Relaxed structures from a DFT study of randomly placed Si atoms on Mo sites in Mo2N (I41/amd); 3.1 per 100 lattice sites, or 5% of the Mo sites

They can include metastable forms, forms that only their symmetry keeps from distorting, and reference structures, such as a clean host or a free molecule. Many lattices were held, and may come from another functional. Learned potentials proposed many of the starting structures, and made any amorphous part.

A periodic cell (122 Mo, 64 N and 6 Si atoms), relaxed in PBEsol with the lattice free:
192
Lattice="-6.3045 -10.5377 -3.9954 10.5045 -6.3275 -3.9772 2.1159 -6.3247 11.9653" pbc="T T T"
Mo 2.091 -14.761 -6.156
Mo 4.179 -16.873 -5.98
N 4.173 -14.741 -5.964
Mo 4.193 -12.653 -5.8
N 2.069 -14.835 -4.071
Mo -2.097 -12.655 -4.116
N 6.234 -14.777 -3.975
Mo 2.094 -12.72 -3.996
Mo 6.28 -12.636 -4.03
Mo 4.148 -10.654 -3.957
Mo 8.413 -10.57 -3.966
N 6.28 -10.543 -3.97
Mo 6.278 -8.431 -3.954
Mo 4.175 -14.734 -3.865
Mo -0.018 -10.628 -3.93
Mo -0.019 -14.764 -3.828
N 2.068 -10.66 -3.767
Mo -4.185 -10.548 -3.757
N -2.103 -10.542 -3.734
N 2.086 -8.43 -2.541
Mo 0.032 -8.358 -2.242
N 6.327 -16.873 -2.116
Mo -4.183 -12.716 -2.084
N -2.103 -12.694 -2.072
Mo 4.181 -12.702 -2.102
Mo 8.406 -12.677 -2.082
Mo -4.238 -8.364 -2.102
Mo 4.136 -8.441 -2.139
Mo 8.398 -8.439 -2.128
Mo 4.177 -4.188 -2.073
Mo 4.228 -16.862 -2.015
N 2.122 -16.836 -2.014
Mo 2.089 -14.742 -1.973
Mo -0.003 -12.7 -2.038
N -2.113 -8.445 -1.994
N 2.08 -4.277 -2.024
Mo 6.299 -14.75 -1.876
N 6.292 -12.645 -1.936
N 2.1 -12.499 -1.92
Mo 6.31 -10.532 -1.886
N 6.285 -8.451 -1.877
Mo 6.301 -6.361 -1.942
Mo -2.119 -6.334 -1.883
N 6.302 -4.217 -1.933
Si -2.146 -10.33 -1.845
Mo 2.076 -6.426 -1.819
Mo 2.016 -10.382 -1.682
Mo -4.074 -10.522 -0.289
Si 0.003 -10.292 -0.221
Mo -0.091 -6.372 -0.155
Mo 4.239 -6.356 -0.18
Mo 4.229 -18.868 -0.116
Mo 4.189 -14.867 -0.094
Mo -0.012 -14.801 -0.114
N -0.161 -8.486 -0.069
N 8.441 -8.454 -0.053
Mo 8.396 -6.35 -0.121
Mo 2.249 -16.879 0.042
Mo 6.202 -16.891 -0.026
Mo -2.059 -12.671 0.027
N 0.048 -12.737 0.049
N 4.245 -12.733 -0.029
N 8.436 -12.679 0.005
N -4.173 -12.557 -0.002
Mo 4.336 -10.59 0.005
Mo 8.462 -10.542 0.006
N 4.276 -8.462 -0.013
N 4.199 -4.243 0.023
Mo 0.001 -2.101 -0.039
N 0.09 -16.903 0.087
Mo 2.131 -12.728 0.139
Mo 6.33 -12.598 0.147
Mo 10.535 -8.431 0.149
N 0.003 -4.259 0.064
Mo 2.103 -4.267 0.06
Mo 6.333 -8.469 0.198
Si 2.312 -8.395 0.177
Mo -2.193 -8.304 0.184
N 4.239 -16.879 0.707
N 0.011 -10.551 1.67
Mo 2.109 -10.564 1.695
Mo -2.079 -14.694 1.799
N 4.191 -19.11 1.916
N 8.481 -14.76 1.905
Mo -2.052 -10.513 1.912
Mo 6.34 -10.536 1.928
Mo 10.553 -10.487 1.877
Mo 2.11 -6.394 1.931
N 0.01 -6.308 1.928
N 4.214 -6.337 1.896
Mo 2.106 -19.064 1.999
Mo 6.299 -19.098 1.985
N 0.009 -14.777 1.985
Mo 2.122 -14.692 1.993
N 4.246 -14.713 1.978
Mo 8.41 -8.437 2.041
Mo 6.297 -6.358 2.006
N -0.013 -2.11 2.048
Mo 6.355 -14.643 2.051
Mo -4.186 -12.664 2.075
Mo 0.036 -12.669 2.093
Mo 4.218 -12.624 2.054
Mo 8.386 -12.647 2.091
N 4.212 -10.535 2.105
N 8.448 -10.539 2.098
Mo 4.208 -8.454 2.142
Mo 0.009 -8.42 2.057
Mo 0.063 -4.195 2.137
Mo 4.242 -4.227 2.119
Mo 0.065 -16.872 2.164
Si 4.228 -16.745 2.475
Si 2.076 -8.625 3.51
Mo 2.131 -16.863 3.81
Mo 6.33 -16.856 3.801
Mo 2.11 -12.609 3.815
Mo -0.036 -10.603 3.849
Mo -2.034 -8.449 3.789
Mo 6.295 -21.114 3.905
N -2.089 -14.731 3.877
Mo -2.048 -12.639 3.866
Mo 6.307 -12.635 3.889
Mo 10.517 -12.639 3.937
N 2.117 -10.538 3.888
Mo 6.278 -8.437 3.862
Mo 2.143 -4.177 3.922
Mo 4.216 -18.98 4.004
Mo -2.048 -16.828 3.995
Mo 8.37 -14.758 3.998
N -2.157 -10.534 4
N 6.318 -10.54 4.019
N 10.516 -10.482 3.967
Mo 0.033 -6.218 4.014
N 2.145 -6.217 4.022
Mo 4.24 -6.243 3.981
N 6.299 -18.954 4.083
N 2.12 -18.948 4.084
Mo -4.197 -14.812 4.109
Mo 0.044 -14.734 4.089
N 2.125 -14.749 4.115
Mo 4.211 -14.701 4.103
N 6.306 -14.757 4.164
Mo 4.23 -10.61 4.186
Mo 8.425 -10.593 4.17
N 2.095 -8.414 5.266
N 6.294 -16.854 5.9
Mo 8.396 -16.89 5.916
N 2.128 -16.85 5.913
N -2.116 -12.652 5.938
Mo 0.006 -12.654 5.899
N 2.091 -12.622 5.908
Mo 8.4 -12.623 5.852
Mo 4.085 -8.431 5.946
Mo -2.113 -14.779 5.973
N 10.511 -12.751 6.031
Mo 4.187 -12.654 5.987
N 6.319 -12.679 5.981
Mo 2.093 -10.435 6.007
Mo 0.119 -8.401 5.965
N 6.255 -8.421 5.959
N 2.137 -4.268 6.02
N -2.113 -16.884 6.104
Mo 0.042 -16.861 6.071
Mo 4.211 -16.865 6.064
Mo 10.512 -10.613 6.066
Mo -2.105 -10.527 6.095
Mo 6.323 -10.512 6.106
Mo 2.117 -6.418 6.074
Mo 2.098 -18.993 6.153
Mo 10.503 -14.799 6.179
Mo 2.131 -14.744 6.218
Mo 6.242 -14.764 6.267
Si 4.185 -14.76 7.631
Mo -0.03 -10.522 7.807
Mo 4.189 -10.484 7.84
Mo -0.002 -14.722 7.878
N 8.406 -12.652 7.928
Mo 8.388 -10.568 7.934
Mo -2.115 -12.612 8.024
N -0.015 -12.618 7.989
Mo 2.106 -12.532 8.005
N -0.003 -8.428 8.039
Mo 2.107 -8.408 7.982
N 4.213 -8.381 8.007
Mo 10.513 -12.68 8.111
Mo 6.277 -12.561 8.073
N 4.19 -12.528 8.103
Mo 6.334 -8.428 8.051
Mo 2.104 -6.323 9.8
N -0.007 -10.563 9.89
Mo 2.106 -10.519 9.942
Mo 4.229 -8.428 10.105
N 2.128 -6.336 11.873

A periodic cell (122 Mo, 64 N and 6 Si atoms), relaxed in PBEsol with the lattice free:
192
Lattice="-8.4496 4.2039 -7.9827 8.4076 4.2082 -7.9348 -0.0253 -12.619 -7.9593" pbc="T T T"
Mo -0.044 -4.208 -21.841
N -0.083 -2.092 -21.82
Mo -2.177 -4.216 -20.006
Mo 2.055 -4.225 -20.045
N -2.153 -2.109 -19.882
Mo -4.271 -6.27 -19.775
Mo -0.059 -6.331 -19.76
Mo -0.038 -2.121 -19.751
N 2.051 -2.099 -19.777
Mo 4.163 -6.329 -19.734
Mo -0.043 2.082 -19.699
Mo -4.273 -4.211 -18.061
Mo -0.057 -4.234 -17.99
N 2.05 -4.232 -17.962
Mo 4.149 -4.201 -17.989
Mo -0.042 0.01 -18.017
Mo -0.107 4.221 -18.004
Mo 2.045 -6.373 -17.908
Mo -2.136 -6.345 -17.857
N -2.187 -4.212 -17.936
N 2.039 -0.02 -17.943
Mo -2.105 -2.087 -17.761
Mo 1.992 -2.118 -17.67
N -2.177 -0.007 -17.582
Si -0.046 -2.169 -16.139
Mo -0.054 -6.334 -16.012
N -4.277 -4.208 -15.994
Mo -4.381 -2.086 -15.963
Mo 4.184 -2.119 -15.985
Mo -0.032 2.143 -16.031
N -0.038 4.244 -15.971
Mo -0.083 6.322 -15.994
Mo -4.225 -6.325 -15.944
Mo 4.14 -6.33 -15.917
Mo -2.152 -4.329 -15.867
Mo 2.073 -4.331 -15.863
N -0.05 -4.213 -15.868
N 4.185 -4.219 -15.914
N -0.037 0.011 -15.931
Mo 2.124 0.095 -15.863
Mo -2.143 4.23 -15.888
Mo -6.357 -8.38 -15.784
Mo -2.15 -8.439 -15.831
Mo 2.063 -8.411 -15.777
Mo 6.297 -8.427 -15.848
Mo 6.28 -4.218 -15.781
Mo -6.369 -4.148 -15.753
Si -1.953 0.113 -15.699
N 4.182 0.008 -15.616
Mo -2.131 -1.986 -14.357
Mo 2.041 -2.167 -14.23
Mo 2.071 2.253 -14.186
Mo 2.051 -6.359 -14.079
Mo -2.155 -6.324 -14.082
N -0.048 -2.096 -14.135
Mo -2.143 2.082 -14.107
Mo -2.153 6.296 -14.074
Mo 2.065 6.304 -14.145
Mo -4.271 -8.393 -13.975
Mo -6.365 -6.302 -13.952
Mo 6.27 -6.317 -14.013
Mo 6.262 -2.16 -14.015
Mo -6.372 -2.071 -14.042
N 4.157 2.097 -13.952
Mo -0.051 -8.413 -13.858
Mo 4.218 -8.42 -13.892
N -0.045 -6.294 -13.915
Mo -4.275 -4.191 -13.918
N -4.211 -2.09 -13.884
N 4.155 -2.139 -13.94
Mo -4.252 0.006 -13.872
N -0.027 2.108 -13.938
Mo -0.033 4.207 -13.882
N -0.039 6.308 -13.893
N -4.244 -6.287 -13.845
N 4.157 -6.34 -13.824
Mo -0.014 -4.2 -13.797
Mo 4.215 -4.231 -13.833
Mo 0.005 0.007 -13.832
Si 4.188 0.116 -13.696
N -4.244 2.081 -13.604
N -2.146 -2.111 -12.195
Mo -6.359 -4.191 -12.1
N 2.106 -2.09 -12.117
Mo 2.122 0.012 -12.139
Mo 6.17 0 -12.138
N 2.097 2.123 -12.075
Mo -2.028 4.187 -12.067
N 2.079 6.321 -12.05
N -2.147 -10.506 -11.95
Mo -2.146 -8.39 -11.995
Mo 2.064 -8.443 -11.959
N -2.167 -6.279 -11.996
N 2.086 -6.318 -11.998
Mo -2.113 -4.162 -11.97
Mo 2.078 -4.201 -11.987
Mo -0.011 -2.104 -11.978
Mo -2.016 -0.043 -12.03
N -2.096 2.074 -12.038
Mo 2.08 4.234 -11.959
N -2.135 6.302 -11.989
N -6.344 -2.107 -11.933
N 6.306 -2.089 -11.911
Mo -6.382 0.029 -11.874
N 6.279 2.099 -11.908
Mo -0.032 -10.508 -11.826
Mo -4.278 -6.329 -11.757
Mo -0.042 -6.289 -11.83
Mo 6.254 -4.221 -11.781
Mo -4.248 -2.127 -11.805
Mo 4.183 -2.109 -11.835
Mo -0.001 2.075 -11.843
Mo 4.181 2.106 -11.808
Mo 4.196 -6.298 -11.738
Si -4.184 2.059 -11.702
Mo -4.227 0.041 -10.155
Mo -4.247 4.114 -10.25
Mo -0.036 -8.42 -10.104
Mo -0.034 -4.186 -10.139
Mo 4.172 -4.184 -10.054
Mo -2.157 -2.113 -10.058
Mo 0.078 -0.01 -10.082
Mo 4.101 -0.01 -10.059
Mo -0.016 4.175 -10.059
Mo 4.185 4.184 -10.093
Mo 2.074 -10.493 -9.982
Mo 2.055 -2.004 -10.041
N 6.214 -0.012 -10.025
Mo 2.077 1.954 -10
N -2.16 4.186 -9.965
N 6.284 4.203 -9.991
Mo -2.126 -10.506 -9.859
N -2.133 -8.401 -9.918
N 2.061 -8.39 -9.86
Mo -2.153 -6.288 -9.905
Mo 2.049 -6.285 -9.913
Mo -4.275 -4.211 -9.864
N 2.057 -4.115 -9.906
N -2.098 -0.028 -9.944
Mo -6.375 2.105 -9.906
Mo -2.111 2.082 -9.916
N 2.076 4.092 -9.889
N -6.337 4.23 -9.894
N -2.122 -4.196 -9.843
Mo -6.35 -2.051 -9.838
Mo 6.316 -2.133 -9.826
Mo 6.3 2.096 -9.824
N -6.352 0.029 -9.695
N 2.068 -0.031 -9.3
N -0.07 -4.196 -8.062
Mo -4.207 -2.087 -8.107
N -4.296 0.016 -8.064
N -0.15 -0.033 -8.063
Mo -0.165 2.068 -8.053
N -4.231 4.221 -8.139
N 0.004 -12.582 -8.001
Mo -0.064 -10.492 -7.985
N -0.011 -8.389 -8.016
Mo -0.013 -6.28 -7.968
N 4.095 -4.195 -7.999
Mo -0.121 -2.111 -7.978
N 4.201 -0.019 -7.966
Mo -4.178 2.134 -8.008
Mo 4.3 2.089 -7.972
N -0.02 4.163 -7.979
N 4.193 4.186 -8.018
Mo 2.051 -4.212 -7.815
Mo 4.229 -2.123 -7.818
Mo -2.178 0.049 -7.846
Si -6.213 0.053 -7.793
Mo -2.163 -4.216 -7.707
Si 2.236 -0.044 -7.524
Mo 2.09 2.061 -6.204
Mo 2.094 -2.1 -6.122
Mo -2.129 -2.03 -6.062
Mo -2.127 2.097 -6.087
Mo -0.026 -4.202 -5.974
Mo -0.039 -0.008 -5.984
N -0.003 2.102 -5.953
Mo -0.009 -8.4 -5.924
N -0.021 -6.293 -5.864
N 0.002 -2.109 -5.892
Mo -4.175 0.016 -5.903
N -4.242 2.123 -5.913
N 4.187 2.081 -5.891
Mo 4.268 -0.031 -5.821
Mo -2.142 0.013 -4.148
N 2.096 2.086 -4.118
N 2.045 -2.095 -4.045
Mo 1.995 -0.006 -3.996
Mo -0.026 -2.08 -3.817
Mo -0.028 -0.005 -2.114

A periodic cell (122 Mo, 64 N and 6 Si atoms), relaxed in PBEsol with the lattice free:
192
Lattice="-8.4161 8.4233 -0.0086 2.0985 2.112 -11.9511 -10.5249 -10.53 -3.9836" pbc="T T T"
Mo -10.392 -6.252 -14.174
Mo -10.549 2.101 -14.169
Mo -6.468 -6.294 -14.126
N -8.411 -2.098 -14.086
Mo -6.322 -2.089 -14.058
Mo -10.512 -2.035 -14.071
Mo -14.756 -2.119 -14.043
N -12.628 -2.1 -14.011
Mo -12.605 0.015 -13.914
Mo -8.401 0.015 -13.855
N -12.709 2.111 -13.938
N -8.442 2.113 -13.856
Mo -12.631 -4.211 -13.849
Mo -8.445 -4.219 -13.753
Mo -4.266 -4.223 -13.839
Mo -8.417 -8.355 -13.693
N -8.432 -6.281 -13.37
Mo -6.324 4.184 -12.178
N -10.582 -6.29 -12.084
Mo -10.518 -0.081 -12.086
Mo -6.317 -0.016 -12.113
N -14.637 2.104 -12.104
N -10.534 6.312 -12.148
Mo -6.343 8.366 -12.119
Mo -10.584 -4.158 -11.981
Mo -6.24 -4.219 -11.964
N -14.665 -2.1 -11.974
Mo -12.5 -2.077 -11.956
Mo -8.559 -2.12 -12.009
N -6.4 -2.115 -11.966
Mo -14.624 0.014 -12.034
Mo -2.075 -0.023 -11.986
N -10.486 2.082 -12.049
N -6.337 2.09 -11.977
N -2.128 2.106 -12.026
Mo -10.555 4.22 -12.02
Mo -2.088 4.216 -12.023
N -6.325 6.248 -11.966
Mo -4.261 -2.138 -11.932
Mo 0.007 2.014 -11.94
Mo -12.599 2.124 -11.854
Mo -4.225 2.125 -11.873
Mo -8.427 2.153 -11.788
Mo -8.422 6.349 -11.838
Mo -4.203 6.336 -11.832
N -6.375 10.391 -11.796
Si -8.549 -6.294 -11.576
N -10.514 -2.091 -11.269
Mo -8.416 -8.372 -10.129
Mo -12.652 -4.295 -10.128
Mo -4.212 -4.184 -10.116
Mo -4.227 0.004 -10.076
Mo -12.604 0.13 -10.123
N -10.537 0.119 -10.06
N -6.275 4.238 -10.102
Mo -8.42 8.395 -10.133
Mo -6.345 -6.314 -9.999
Mo -8.432 -4.312 -9.999
Mo -2.153 -2.061 -10.028
N -6.343 -0.002 -10.035
Mo -8.443 0.132 -10.019
Mo -8.4 4.238 -10.024
Mo -4.198 4.236 -10.014
N -1.975 4.232 -9.953
N -6.331 8.477 -10.023
N -10.526 -8.436 -9.886
Mo -10.571 -6.32 -9.93
N -10.559 -4.204 -9.861
Mo -14.765 -2.103 -9.9
Mo -6.331 -2.138 -9.883
N -14.715 -0.005 -9.948
N -2.108 0.043 -9.896
Mo -6.353 2.109 -9.885
Mo -2.158 2.138 -9.941
Mo -10.501 2.173 -9.942
N -10.523 4.298 -9.929
Mo -6.318 6.351 -9.873
N -6.314 -4.223 -9.843
Si -10.528 -2.305 -9.501
Mo -4.301 -2.093 -8.158
Mo -4.249 2.107 -8.156
Mo -12.612 -6.316 -8.102
Mo -8.421 -6.339 -8.126
Mo -16.78 -2.093 -8.147
Mo -8.462 -2.107 -8.129
N -0.006 0.032 -8.052
Mo -8.449 2.136 -8.112
N -12.599 -4.222 -8.03
N -4.246 -4.184 -8.021
Mo -12.597 -2.107 -8.009
N -16.822 0.001 -8.005
N -12.651 0.013 -8.03
Mo -10.533 -0.016 -7.981
Mo -6.33 0.001 -7.951
N -4.201 0.007 -7.992
Mo -12.663 2.138 -7.976
Mo -0.091 2.135 -7.982
Mo -6.331 4.238 -8.015
Mo -4.214 6.336 -8.049
Mo -8.416 6.355 -8.05
Mo -14.731 -0.026 -7.854
N -8.434 0.006 -7.94
N -8.464 4.238 -7.938
N -4.255 4.201 -7.928
Mo -2.13 4.219 -7.874
Mo -6.294 8.434 -7.941
Mo -10.517 -8.418 -7.826
Mo -14.71 -4.207 -7.846
N -8.43 -4.227 -7.793
Mo -2.109 0.045 -7.813
Mo -10.548 4.184 -7.849
Mo -6.347 -4.221 -7.72
Mo -10.506 -4.24 -7.643
Mo -10.614 2.1 -6.174
Mo -6.324 6.369 -6.152
N -16.8 -2.124 -6.06
Mo -14.658 -2.101 -6.096
N -4.231 -2.149 -6.088
Mo -10.591 -2.012 -6.094
N -8.466 -2.007 -6.065
Mo -14.66 2.04 -6.096
Mo -6.345 2.099 -6.108
N -4.255 2.113 -6.067
Mo -10.52 -6.412 -5.963
N -12.621 -6.291 -6.018
N -8.387 -6.332 -6.048
Mo -12.648 -4.051 -5.977
Mo -6.353 -2.052 -6.045
Mo -2.146 -2.101 -6.032
Mo -12.65 -0.032 -5.955
N -8.484 2.136 -6.025
Mo -2.153 2.116 -5.973
Mo -12.628 4.083 -5.962
N -8.418 6.314 -5.959
N -4.217 6.314 -5.953
Mo -8.41 8.416 -5.982
Mo -8.489 -8.434 -5.87
Si -8.383 -4.379 -5.853
Mo -8.348 0.038 -5.859
Mo -4.22 -0.017 -5.904
Mo -8.383 4.215 -5.859
Mo -4.145 4.226 -5.845
N -12.618 2.029 -5.418
N -12.635 -2.05 -5.337
Mo -10.34 -4.145 -4.28
Si -10.487 -8.481 -4.189
Mo -6.459 -4.227 -4.192
Mo -2.138 -0.009 -4.165
Mo -14.848 -4.206 -4.14
N -14.853 -2.119 -4.059
Mo -14.922 -0.037 -4.066
Mo -6.267 0.015 -4.096
N -10.4 2.115 -4.136
Mo -10.397 4.185 -4.069
N -6.286 6.343 -4.072
N -14.738 -6.309 -3.986
N -6.362 -6.34 -4.012
Mo -16.927 -2.146 -3.962
N -10.478 -2.056 -4.021
N -6.266 -2.126 -3.959
Mo -4.184 -2.097 -3.997
Mo -10.353 0.05 -3.987
N -6.22 2.119 -4.032
Mo -4.125 2.083 -3.975
Mo -6.302 4.233 -4.045
N -10.483 6.322 -3.968
Mo -12.602 -6.252 -3.913
Mo -8.481 -6.304 -3.913
N -10.559 -6.122 -3.871
Mo -8.389 -2.079 -3.947
Mo -8.355 2.104 -3.932
N -2.047 2.09 -3.856
Mo -8.412 6.276 -3.874
Si -12.526 -2.075 -3.556
Si -12.778 2.024 -3.632
Mo -12.643 4.114 -2.309
Mo -4.18 -0.054 -2.152
N -6.297 -4.214 -2.081
Mo -8.374 -0.04 -2.118
N -2.091 0.017 -2.083
Mo -8.401 4.179 -2.108
Mo -4.171 4.244 -2.082
N -6.278 -0.025 -2.006
Mo -10.511 2.091 -2.046
N -10.549 4.203 -1.978
N -6.3 4.177 -1.957
Mo -6.307 6.29 -1.98
Mo -8.41 8.406 -1.975
Mo -6.345 -2.117 -1.875
Mo -6.291 2.098 -1.947
Mo -10.505 6.288 -1.896
Mo -1.99 2.121 -1.751
